Relaxed structures from a DFT study of F on O's site in amorphous In-Ga-Zn oxide (In:Ga:Zn = 5:1:6)

They can include metastable forms and reference structures, such as a clean host or a free molecule. Learned potentials proposed many of the starting structures, and made any amorphous part.

A periodic cell (FGa6In30O89Zn36, charge +1), relaxed in r2SCAN:
162
Lattice="12.7649 0 0 0 12.7649 0 0 0 12.7649" pbc="T T T"
Zn 3.07 6.624 0.057
O 3.002 4.416 0.245
Zn 7.297 8.36 0.295
Ga 1.895 12.698 0.311
O 7.531 10.402 0.371
Zn 5.693 4.951 0.512
O 8.572 6.918 0.533
Zn 10.318 7.825 0.482
O 5.582 2.982 0.615
O 5.023 6.738 0.597
O 9.334 12.654 0.561
Zn 3.628 2.69 0.799
Zn 9.02 2.421 0.93
O 0.024 4.836 0.925
O 9.59 4.369 1.014
O 11.04 2.087 1.193
Ga 11.335 3.9 1.537
O 10.157 9.546 1.602
O 5.482 0.159 1.834
O 2.168 6.671 1.773
O 0.601 9.284 1.833
O 4.105 9.418 1.803
Zn 1.885 4.599 1.866
In 0.162 7.096 1.867
In 6.018 10.738 1.886
O 2.259 12.057 1.989
O 11.908 12.344 1.975
Ga 5.082 7.774 2.113
Zn 6.257 2.147 2.199
O 6.694 8.677 2.173
F 6.819 5.284 2.331
O 10.889 6.686 2.27
In 8.884 5.876 2.366
O 8.098 1.712 2.473
Zn 8.732 12.594 2.486
O 2.97 2.397 2.646
Zn 8.589 9.272 2.845
In 11.851 10.487 2.812
In 3.655 0.408 3.02
In 2.499 10.176 3.029
In 11.645 1.257 3.182
O 11.677 3.444 3.313
O 7.72 11.058 3.264
Zn 2.796 6.703 3.664
O 4.767 6.983 3.708
O 2.085 4.881 3.847
O 5.953 3.006 3.905
O 8.884 4.281 3.91
O 8.743 7.517 3.851
O 4.113 11.261 3.992
O 9.797 0.567 4.127
O 0.279 7.255 4.077
O 0.767 10.608 4.21
Zn 6.927 4.599 4.283
In 10.894 7.476 4.253
Zn 8.588 2.191 4.362
O 10.882 9.58 4.382
O 2.7 8.559 4.468
O 0.326 1.076 4.65
In 2.804 3.04 4.716
Ga 10.56 4.054 4.653
O 3.767 1.117 4.992
Zn 0.852 8.814 5.076
Zn 0.601 5.331 5.156
O 11.342 5.584 5.154
Zn 7.34 11.084 5.203
In 4.588 8.319 5.349
Zn 0.581 12.105 5.422
In 5.729 1.822 5.6
O 6.551 9.052 5.841
O 10.574 2.707 5.886
O 7.119 5.742 5.853
In 8.106 7.643 5.912
O 6.218 12.528 5.907
Zn 9.89 12.595 5.9
O 1.204 3.478 5.993
In 4.153 11.952 6.015
Zn 12.499 2.139 6.12
O 7.681 2.536 6.181
O 8.902 10.88 6.335
O 4.429 3.353 6.371
O 10.16 7.865 6.362
O 11.662 11.918 6.441
Zn 5.279 5.135 6.513
O 4.087 6.619 6.461
In 10.914 9.894 6.496
O 2.064 11.905 6.709
O 0.328 9.135 6.937
O 4.172 9.887 6.883
Zn 11.16 6.272 7.018
O 0.343 5.774 7.189
Zn 7.923 4.515 7.324
O 9.723 5.179 7.626
In 2.2 9.966 7.74
Zn 10.52 3.336 7.777
O 9.5 0.175 7.944
O 4.174 0.508 7.891
In 5.997 9.388 7.984
In 8.052 1.613 8.053
O 12.233 2.555 8.113
In 1.087 3.936 8.082
Zn 0.434 7.474 8.055
O 6.177 4.582 8.22
Ga 2.309 0.147 8.35
O 8.058 8.963 8.368
Zn 11.458 12.348 8.381
In 4.25 2.73 8.462
In 3.692 6.57 8.488
O 2.966 4.616 8.646
O 10.72 10.428 8.609
In 8.623 11.031 8.588
O 2.213 8.03 8.671
O 2.122 1.943 8.802
O 9.032 3.121 9.002
O 5.434 7.669 8.957
O 6.291 1.786 9.056
O 6.384 11.09 9.142
Zn 5.52 -0.001 9.213
O 11.56 7.134 9.173
O 0.386 12.63 9.225
O 2.709 11.287 9.277
Zn 10.043 5.824 9.451
In 6.379 5.728 9.911
In 11.209 9.009 10.015
In 0.257 1.785 10.189
O 8.346 6.365 10.175
Zn 8.184 8.281 10.18
O 0.752 3.85 10.41
Zn 1.142 11.288 10.426
O 4.383 3.03 10.529
O 0.429 9.403 10.487
O 4.362 6.008 10.562
Zn 1.77 8.009 10.587
Zn 9.908 2.901 10.733
O 8.544 11.472 10.709
O 11.073 1.41 10.872
In 2.845 4.418 10.868
Zn 4.896 7.892 11.027
O 10.57 4.824 11.085
In 6.313 2.665 11.264
O 1.647 6.233 11.304
O 6.598 8.667 11.28
Zn 6.652 10.701 11.273
O 6.205 0.513 11.438
O 9.704 8.784 11.395
In 12.526 5.434 11.611
Zn 8.255 0.352 11.668
O 6.888 4.701 11.694
O 8.375 2.27 11.845
O 3.223 8.4 11.783
Zn 8.771 5.375 12.02
O 11.517 11.059 12.02
O 0.649 0.881 12.184
O 1.815 11.002 12.264
O 5.045 11.056 12.519
O 12.172 7.561 12.609
In 0.152 9.657 12.62
In 9.512 10.637 12.555
Ga 5.014 0.108 12.748
In 11.425 0.372 12.723
O 3.408 0.944 12.705
Zn 3.469 10.01 12.73

A periodic cell (FGa6In30O89Zn36, charge +1), relaxed in HSE06:
162
Lattice="12.7649 0 0 0 12.7649 0 0 0 12.7649" pbc="T T T"
Zn 3.067 6.631 0.06
O 2.992 4.411 0.244
Zn 7.304 8.349 0.288
Ga 1.911 12.678 0.305
O 7.566 10.391 0.363
Zn 5.686 4.956 0.506
O 8.592 6.916 0.529
Zn 10.336 7.83 0.472
O 9.371 12.631 0.525
O 5.567 2.99 0.626
O 5.007 6.736 0.628
Zn 3.617 2.685 0.798
Zn 9.059 2.435 0.87
O 0.027 4.82 0.943
O 9.623 4.375 1.008
O 11.061 2.084 1.214
Ga 11.348 3.887 1.565
O 10.167 9.547 1.583
O 5.456 0.125 1.848
O 2.154 6.674 1.777
O 0.594 9.294 1.822
O 4.108 9.439 1.82
In 6.048 10.732 1.842
Zn 1.882 4.619 1.87
In 0.162 7.119 1.877
O 2.255 12.064 1.991
O 11.823 12.35 2.039
Ga 5.073 7.791 2.124
Zn 6.254 2.08 2.156
O 6.686 8.684 2.155
O 8.103 1.667 2.327
F 6.833 5.284 2.34
In 8.913 5.867 2.344
O 10.902 6.688 2.273
Zn 8.76 12.587 2.453
O 3.039 2.401 2.675
Zn 8.593 9.274 2.805
In 11.854 10.478 2.803
In 3.645 0.4 3.036
In 2.498 10.188 3.04
In 11.588 1.263 3.231
O 7.721 11.058 3.244
O 11.663 3.436 3.338
Zn 2.789 6.706 3.666
O 4.759 7.004 3.718
O 8.744 7.504 3.808
O 8.898 4.278 3.897
O 2.088 4.872 3.86
O 6.25 2.853 3.95
O 4.052 11.283 4.024
O 9.71 0.647 4.15
O 0.27 7.253 4.075
Zn 8.417 2.235 4.231
In 10.89 7.465 4.247
O 0.761 10.613 4.191
Zn 6.939 4.62 4.261
O 10.903 9.56 4.37
O 2.696 8.566 4.469
O 0.296 1.073 4.66
In 2.791 3.029 4.73
Ga 10.548 4.038 4.681
O 3.792 1.141 4.992
Zn 0.837 8.826 5.062
Zn 0.588 5.326 5.166
O 11.322 5.586 5.155
Zn 7.34 11.126 5.181
In 4.562 8.311 5.373
Zn 0.559 12.095 5.419
In 5.739 1.81 5.673
O 7.099 5.732 5.83
In 8.079 7.61 5.83
O 10.62 2.723 5.926
O 6.534 9.001 5.857
O 6.184 12.515 5.92
Zn 9.862 12.657 5.919
O 1.229 3.473 6.014
In 4.123 11.96 6.015
Zn 12.518 2.157 6.137
O 7.672 2.551 6.282
O 10.103 7.878 6.32
O 8.884 10.914 6.326
O 4.443 3.353 6.371
O 11.625 11.914 6.419
Zn 5.278 5.141 6.546
O 4.083 6.621 6.486
In 10.851 9.908 6.463
O 2.049 11.908 6.712
O 0.347 9.148 6.928
O 4.172 9.89 6.887
Zn 11.123 6.293 7.017
O 0.334 5.761 7.185
Zn 7.918 4.469 7.282
O 9.703 5.178 7.624
In 2.204 9.963 7.734
Zn 10.539 3.35 7.79
O 4.147 0.525 7.861
O 9.478 0.177 7.974
Zn 0.449 7.474 8.011
In 6.013 9.377 7.978
In 8.065 1.634 8.126
In 1.092 3.95 8.095
O 12.262 2.583 8.152
O 6.191 4.597 8.231
Ga 2.285 0.144 8.348
O 8.058 9.005 8.405
Zn 11.463 12.321 8.363
In 4.23 2.726 8.475
In 3.69 6.575 8.504
O 10.713 10.42 8.579
In 8.62 11.041 8.593
O 2.966 4.62 8.652
O 2.213 8.027 8.675
O 2.131 1.936 8.821
O 9.072 3.126 9.029
O 5.425 7.68 8.959
O 6.277 1.757 9.072
O 11.517 7.16 9.068
O 6.369 11.083 9.132
Zn 5.509 12.74 9.119
O 0.377 12.639 9.226
O 2.685 11.285 9.264
Zn 10.026 5.821 9.446
In 6.381 5.716 9.917
In 11.209 8.994 9.958
In 0.268 1.787 10.201
O 8.334 6.367 10.187
Zn 8.185 8.284 10.192
O 0.781 3.839 10.442
Zn 1.127 11.282 10.427
O 4.396 3.052 10.524
O 0.405 9.392 10.489
O 4.371 6.01 10.556
Zn 1.766 8.008 10.589
Zn 9.944 2.911 10.746
O 8.539 11.469 10.701
O 11.113 1.435 10.921
In 2.856 4.425 10.873
Zn 4.891 7.907 11
O 10.602 4.854 11.084
In 6.306 2.658 11.284
O 1.643 6.228 11.303
O 6.596 8.666 11.287
Zn 6.666 10.697 11.264
O 9.745 8.792 11.371
O 6.236 0.536 11.512
In 12.553 5.395 11.649
Zn 8.258 0.352 11.688
O 6.88 4.694 11.694
O 8.381 2.283 11.806
O 3.225 8.399 11.779
Zn 8.773 5.383 12.008
O 11.545 11.075 12.054
O 0.663 0.859 12.191
O 1.819 10.984 12.264
In 9.537 10.636 12.523
O 5.061 11.049 12.522
O 12.195 7.554 12.625
In 0.145 9.647 12.612
O 3.414 0.932 12.708
Zn 3.477 10.003 12.736
Ga 5.013 0.096 12.759
In 11.449 0.375 12.752

A periodic cell (FGa6In30O89Zn36, charge -1), relaxed in r2SCAN:
162
Lattice="12.7649 0 0 0 12.7649 0 0 0 12.7649" pbc="T T T"
O 3.234 4.411 0.243
Zn 5.401 4.847 0.283
Zn 7.016 8.208 0.383
O 7.252 10.299 0.439
Ga 1.801 12.718 0.377
O 5.483 2.763 0.494
O 8.512 6.9 0.515
Zn 10.247 7.79 0.553
O 9.234 12.574 0.589
Zn 3.553 2.567 0.701
O 0.094 4.866 0.896
O 5.409 6.69 0.94
Zn 3.702 7.643 0.888
Zn 8.978 2.536 0.967
O 9.737 4.405 0.994
O 11.003 2.056 1.203
Ga 11.429 3.869 1.52
F 7.193 4.42 1.497
O 3.968 9.588 1.55
O 5.393 12.558 1.639
Zn 2.049 4.773 1.723
O 10.089 9.537 1.661
O 2.209 6.792 1.751
In 0.138 7.071 1.866
O 0.553 9.274 1.853
O 11.876 12.312 1.965
O 2.18 12.148 2.075
Zn 6.327 2.662 2.173
In 5.886 10.542 2.174
In 8.792 5.792 2.346
O 10.829 6.688 2.321
O 6.749 8.588 2.411
O 8.006 1.736 2.47
Zn 8.569 12.62 2.494
O 3.115 2.355 2.621
Ga 6.187 6.82 2.704
In 11.835 10.482 2.845
In 3.791 0.375 2.933
Zn 8.59 9.255 2.979
In 2.498 10.21 2.966
In 11.611 1.228 3.177
O 11.751 3.417 3.298
O 7.703 11.056 3.328
Zn 2.833 6.723 3.649
O 2.127 4.88 3.754
O 4.771 6.909 3.837
O 8.944 4.215 3.949
O 4.25 11.191 3.936
O 6.04 3.295 3.961
O 9.756 0.567 4.125
O 0.305 7.214 4.07
O 8.801 7.649 4.112
O 0.81 10.622 4.206
Zn 8.576 2.228 4.344
Zn 7.049 4.943 4.266
In 10.895 7.442 4.316
O 2.725 8.588 4.404
O 11.029 9.548 4.461
O 0.316 1.067 4.63
In 2.829 3.039 4.647
Ga 10.632 4.022 4.642
O 3.855 1.103 4.923
Zn 0.863 8.81 5.035
Zn 0.659 5.329 5.136
O 11.405 5.543 5.178
In 4.595 8.36 5.335
Zn 7.354 11.089 5.262
Zn 0.6 12.113 5.416
In 5.77 1.931 5.52
O 6.544 9.127 5.843
O 10.632 2.677 5.877
O 6.272 12.62 5.854
Zn 9.904 12.557 5.883
O 1.24 3.499 5.961
O 7.185 5.863 6.013
In 4.222 11.997 6.008
Zn 12.544 2.141 6.112
O 7.709 2.558 6.195
In 8.201 7.788 6.175
O 4.408 3.368 6.34
O 8.956 10.814 6.344
Zn 5.285 5.176 6.489
O 4.057 6.651 6.458
O 10.316 7.863 6.497
O 11.686 11.931 6.474
In 11.02 9.884 6.56
O 2.098 11.934 6.677
O 4.145 9.927 6.839
O 0.372 9.104 6.931
Zn 11.234 6.209 7.045
O 0.402 5.787 7.244
Zn 7.939 4.495 7.326
O 9.771 5.139 7.64
In 2.194 9.97 7.706
Zn 10.51 3.276 7.767
O 9.48 0.15 7.936
O 4.204 0.445 7.938
In 5.966 9.428 7.937
In 7.992 1.556 8.028
O 12.245 2.535 8.111
In 1.099 3.906 8.102
O 6.141 4.539 8.186
Zn 0.43 7.473 8.184
Ga 2.336 0.138 8.338
O 8.045 8.855 8.298
Zn 11.419 12.396 8.415
In 4.25 2.739 8.454
In 3.603 6.58 8.458
O 2.963 4.612 8.638
In 8.629 10.991 8.582
O 2.132 1.932 8.739
O 2.21 8.095 8.745
O 10.722 10.433 8.667
O 5.358 7.726 8.891
O 6.488 11.169 8.89
O 6.256 1.797 9.047
O 9.008 3.058 8.968
O 11.559 7.14 9.288
O 2.645 11.267 9.264
O 0.358 12.636 9.252
Zn 10.036 5.824 9.445
Zn 5.495 12.743 9.379
In 6.336 5.729 9.837
O 8.312 6.323 10.126
In 11.174 9.027 10.113
In 0.231 1.758 10.234
Zn 8.158 8.235 10.179
Zn 1.098 11.269 10.419
O 4.335 3.068 10.521
O 0.751 3.765 10.457
O 4.358 6.058 10.518
O 0.412 9.392 10.552
Zn 9.869 2.866 10.718
Zn 1.785 8.009 10.716
O 11.012 1.338 10.843
O 8.438 11.387 10.758
In 2.839 4.538 10.903
Zn 4.811 7.968 10.852
O 1.48 6.193 10.976
O 10.515 4.785 11.061
In 6.294 2.651 11.212
O 6.562 8.57 11.258
Zn 6.615 10.594 11.278
O 6.231 0.536 11.368
O 9.621 8.754 11.421
In 12.458 5.436 11.547
O 6.793 4.682 11.592
O 4.804 11.19 11.644
Zn 8.215 0.334 11.702
O 8.374 2.27 11.874
O 3.268 8.422 11.858
Zn 8.671 5.354 12.016
O 11.352 10.991 12.04
O 0.548 0.909 12.264
O 1.673 11.046 12.294
Zn 3.444 10.227 12.491
O 3.35 0.834 12.642
O 12.105 7.56 12.645
In 9.315 10.547 12.648
Ga 4.987 12.759 12.599
In 11.316 0.317 12.723
In 0.052 9.669 12.663

A periodic cell (FGa6In30O89Zn36, charge -1), relaxed in HSE06:
162
Lattice="12.7649 0 0 0 12.7649 0 0 0 12.7649" pbc="T T T"
O 3.216 4.4 0.231
Zn 5.397 4.845 0.278
Zn 7.029 8.204 0.378
O 7.283 10.302 0.44
Ga 1.807 12.706 0.367
O 5.475 2.762 0.493
O 8.528 6.902 0.504
Zn 10.258 7.797 0.563
O 9.239 12.572 0.578
Zn 3.551 2.562 0.708
O 0.082 4.85 0.912
O 5.396 6.684 0.948
Zn 3.694 7.646 0.89
Zn 8.978 2.53 0.96
O 9.738 4.399 1.001
O 11.001 2.052 1.228
Ga 11.419 3.861 1.544
F 7.184 4.414 1.486
O 3.967 9.595 1.56
O 5.369 12.551 1.64
Zn 2.041 4.782 1.721
O 10.092 9.549 1.653
O 2.195 6.792 1.754
O 0.541 9.281 1.843
In 0.132 7.09 1.877
O 11.841 12.316 2
In 5.892 10.548 2.137
O 2.191 12.145 2.061
Zn 6.323 2.667 2.178
In 8.784 5.788 2.327
O 10.818 6.686 2.329
O 6.736 8.6 2.387
O 7.997 1.731 2.456
Zn 8.57 12.623 2.486
O 3.127 2.349 2.63
Ga 6.192 6.833 2.698
In 11.85 10.482 2.841
In 3.778 0.371 2.943
Zn 8.574 9.271 2.949
In 2.517 10.222 2.979
In 11.592 1.227 3.2
O 11.746 3.41 3.312
O 7.679 11.065 3.318
Zn 2.848 6.726 3.64
O 2.147 4.878 3.761
O 4.788 6.918 3.846
O 8.959 4.207 3.946
O 4.22 11.217 3.95
O 6.061 3.285 3.979
O 9.741 0.582 4.136
O 0.297 7.207 4.057
O 8.805 7.71 4.121
O 0.83 10.636 4.185
Zn 8.555 2.236 4.328
Zn 7.077 4.945 4.266
In 10.881 7.441 4.311
O 2.729 8.589 4.405
O 11.113 9.525 4.468
O 0.288 1.053 4.64
In 2.847 3.046 4.646
Ga 10.636 4.028 4.653
O 3.856 1.121 4.923
Zn 0.843 8.822 5.005
Zn 0.66 5.333 5.138
O 11.397 5.557 5.178
In 4.582 8.346 5.349
Zn 7.335 11.096 5.255
Zn 0.596 12.102 5.42
In 5.77 1.929 5.532
O 6.241 12.621 5.839
O 10.653 2.693 5.888
O 6.521 9.118 5.854
Zn 9.898 12.553 5.889
O 1.268 3.493 5.957
O 7.205 5.878 6.008
In 4.205 12.006 6.006
Zn 12.559 2.161 6.109
O 7.708 2.539 6.199
In 8.191 7.811 6.155
O 8.949 10.81 6.327
O 4.426 3.357 6.366
Zn 5.306 5.174 6.512
O 4.077 6.648 6.481
O 10.295 7.875 6.481
O 11.675 11.909 6.473
In 11.008 9.876 6.552
O 2.099 11.936 6.681
O 4.138 9.928 6.835
O 0.391 9.112 6.92
Zn 11.223 6.228 7.047
O 0.406 5.774 7.231
Zn 7.963 4.524 7.323
O 9.79 5.134 7.661
In 2.2 9.966 7.7
Zn 10.535 3.281 7.773
O 9.454 0.139 7.942
O 4.198 0.437 7.942
In 5.96 9.427 7.933
In 8.003 1.577 8.034
O 12.275 2.558 8.126
In 1.118 3.904 8.091
Zn 0.454 7.468 8.147
O 6.185 4.566 8.192
Ga 2.333 0.13 8.34
O 8.034 8.864 8.295
Zn 11.414 12.368 8.409
In 4.234 2.713 8.457
In 3.607 6.583 8.467
O 2.961 4.617 8.641
In 8.619 10.985 8.57
O 2.143 1.923 8.733
O 2.216 8.091 8.747
O 10.707 10.421 8.654
O 5.343 7.747 8.898
O 6.491 11.169 8.855
O 6.265 1.797 9.039
O 9.04 3.042 8.972
O 11.538 7.163 9.2
O 2.612 11.256 9.256
O 0.342 12.647 9.262
Zn 5.518 12.745 9.357
Zn 10.042 5.828 9.463
In 6.336 5.724 9.846
O 8.306 6.325 10.132
In 11.174 9.005 10.072
In 0.227 1.754 10.247
Zn 8.153 8.238 10.179
Zn 1.073 11.261 10.418
O 4.346 3.081 10.501
O 0.779 3.734 10.491
O 4.363 6.057 10.506
O 0.386 9.379 10.562
Zn 9.868 2.862 10.729
Zn 1.771 7.992 10.718
O 8.428 11.381 10.749
Zn 4.806 7.973 10.849
O 11.029 1.356 10.883
In 2.845 4.535 10.896
O 1.459 6.171 10.961
O 10.541 4.792 11.069
In 6.284 2.644 11.218
O 6.56 8.569 11.264
Zn 6.621 10.59 11.299
O 6.218 0.536 11.369
O 9.644 8.771 11.397
O 6.787 4.67 11.582
In 12.487 5.368 11.583
Zn 8.204 0.328 11.707
O 4.812 11.175 11.678
O 8.36 2.267 11.867
O 3.26 8.412 11.857
Zn 8.664 5.36 12.01
O 11.364 11.014 12.07
O 0.548 0.898 12.275
O 1.661 11.035 12.291
Zn 3.428 10.216 12.493
O 3.345 0.831 12.63
In 9.335 10.555 12.63
Ga 4.976 12.759 12.6
In 11.324 0.324 12.748
O 12.117 7.561 12.668
In 0.033 9.666 12.661

A periodic cell (Ga6In30O90Zn36), relaxed in r2SCAN:
162
Lattice="12.7649 0 0 0 12.7649 0 0 0 12.7649" pbc="T T T"
Zn 5.245 4.972 0.138
O 3.185 4.379 0.233
Zn 7.079 8.231 0.307
O 7.232 10.288 0.397
Ga 1.83 12.753 0.379
O 8.524 6.893 0.536
Zn 10.252 7.799 0.488
O 5.595 3.026 0.588
O 9.22 12.589 0.593
O 5.259 6.817 0.721
Zn 3.671 2.586 0.753
Zn 3.519 7.71 0.76
O 0.051 4.837 0.878
Zn 8.987 2.411 0.952
O 9.64 4.337 1.006
O 10.995 2.026 1.173
Ga 11.385 3.837 1.494
O 3.938 9.606 1.476
O 10.072 9.514 1.621
O 5.413 12.514 1.644
Zn 2.001 4.725 1.718
O 2.194 6.754 1.729
In 0.144 7.074 1.824
O 0.561 9.27 1.821
O 11.88 12.282 1.937
O 2.182 12.161 2.077
In 5.874 10.497 2.155
Zn 6.354 2.869 2.273
O 10.877 6.677 2.285
In 8.919 5.799 2.379
O 6.738 8.527 2.362
O 7.966 1.776 2.484
Ga 5.909 6.881 2.471
Zn 8.514 12.616 2.492
O 3.188 2.344 2.643
O 6.897 5.34 2.566
In 11.813 10.452 2.822
In 3.818 0.35 2.94
Zn 8.598 9.184 2.95
In 2.484 10.205 2.93
In 11.605 1.188 3.156
O 11.734 3.373 3.265
O 7.697 10.989 3.298
Zn 2.803 6.692 3.631
O 2.124 4.842 3.74
O 4.758 6.807 3.838
O 4.253 11.135 3.905
O 8.966 4.192 3.978
O 0.316 7.209 4.039
O 8.785 7.467 4.002
O 9.734 0.529 4.094
O 5.955 3.176 4.081
O 0.781 10.571 4.185
In 10.921 7.41 4.291
Zn 8.588 2.183 4.377
Zn 7.062 4.735 4.445
O 2.749 8.562 4.364
O 10.907 9.524 4.396
O 0.301 1.018 4.609
Ga 10.653 3.969 4.643
In 2.906 3.021 4.66
O 3.844 1.033 4.945
Zn 0.901 8.774 5.023
Zn 0.678 5.27 5.117
O 11.437 5.502 5.139
Zn 7.356 11.017 5.232
In 4.593 8.276 5.329
Zn 0.596 12.07 5.394
In 5.759 1.802 5.62
O 6.552 9.035 5.811
O 10.648 2.619 5.868
O 1.28 3.447 5.949
O 6.254 12.497 5.874
Zn 9.895 12.534 5.865
In 4.202 11.909 5.987
Zn 12.574 2.096 6.096
O 7.194 5.787 6.062
In 8.193 7.692 6.117
O 7.712 2.463 6.214
O 8.949 10.788 6.326
O 4.418 3.29 6.409
O 10.297 7.81 6.426
O 11.675 11.884 6.438
Zn 5.284 5.095 6.549
O 4.068 6.577 6.463
In 10.994 9.847 6.513
O 2.091 11.881 6.663
O 4.146 9.851 6.83
O 0.357 9.072 6.895
Zn 11.244 6.163 7.001
O 0.414 5.746 7.209
Zn 7.968 4.451 7.442
O 9.811 5.1 7.641
In 2.186 9.933 7.701
Zn 10.531 3.225 7.754
O 9.492 0.115 7.925
O 4.21 0.399 7.927
In 5.979 9.367 7.917
In 7.998 1.505 8.072
O 12.273 2.502 8.088
In 1.124 3.874 8.077
Zn 0.418 7.442 8.126
O 6.161 4.488 8.244
Ga 2.343 0.105 8.319
O 8.055 8.816 8.255
Zn 11.43 12.344 8.381
In 4.267 2.682 8.51
In 3.609 6.546 8.468
O 10.718 10.389 8.627
In 8.63 10.958 8.556
O 2.978 4.581 8.661
O 2.196 8.047 8.704
O 2.153 1.895 8.77
O 5.37 7.663 8.884
O 6.483 11.097 8.922
O 9.01 3.048 8.951
O 6.256 1.721 9.085
O 2.65 11.233 9.248
O 0.36 12.617 9.219
O 11.577 7.129 9.267
Zn 10.073 5.813 9.436
Zn 5.465 12.67 9.393
In 6.352 5.739 9.855
O 8.342 6.303 10.107
Zn 8.182 8.214 10.128
In 11.179 9.013 10.094
In 0.245 1.741 10.209
O 0.744 3.763 10.422
Zn 1.105 11.277 10.403
O 0.407 9.407 10.529
O 4.364 3.06 10.573
O 4.375 6.025 10.573
Zn 9.897 2.872 10.705
Zn 1.736 7.992 10.656
O 8.456 11.399 10.734
O 11.027 1.336 10.828
In 2.815 4.501 10.896
Zn 4.818 7.944 10.864
O 1.504 6.187 11.034
O 10.522 4.784 11.075
O 6.579 8.563 11.196
Zn 6.628 10.582 11.205
In 6.327 2.683 11.263
O 9.615 8.755 11.397
O 6.268 0.59 11.462
In 12.47 5.421 11.535
O 4.816 11.238 11.531
O 6.819 4.728 11.645
Zn 8.229 0.338 11.679
O 3.231 8.491 11.744
O 8.402 2.28 11.848
Zn 8.702 5.364 12.018
O 11.344 10.992 12.021
O 0.573 0.924 12.249
O 1.68 11.084 12.278
Zn 3.457 10.279 12.397
O 12.111 7.572 12.607
In 0.064 9.691 12.637
In 9.307 10.562 12.63
Ga 5.015 12.723 12.612
In 11.339 0.302 12.696
O 3.411 0.861 12.696
